Relaxed crystal structures

TaSb (Pnma), relaxed in r2SCAN:
{"group": "Pnma", "cell": {"a": 6.653, "b": 3.73, "c": 6.846}, "sites": [["Ta", "4c", 0.0085, 0.25, 0.1683], ["Sb", "4c", 0.1823, 0.25, 0.5762]]}

TaSbAs (C2/m), relaxed in r2SCAN:
{"group": "C2/m", "cell": {"a": 9.883, "b": 3.579, "c": 8.042, "beta": 121.24}, "sites": [["Ta", "4i", 0.1628, 0, 0.2106], ["As", "4i", 0.1403, 0, 0.5314], ["Sb", "4i", 0.4054, 0, 0.1133]]}

Ta3Sb2 (R-3m), relaxed in r2SCAN:
{"group": "R-3m", "cell": {"a": 5.829, "c": 21.566}, "sites": [["Ta", "18h", 0.4961, 0.5039, 0.1087], ["Sb", "6c", 0, 0, 0.1107], ["Sb", "6c", 0, 0, 0.3328]]}
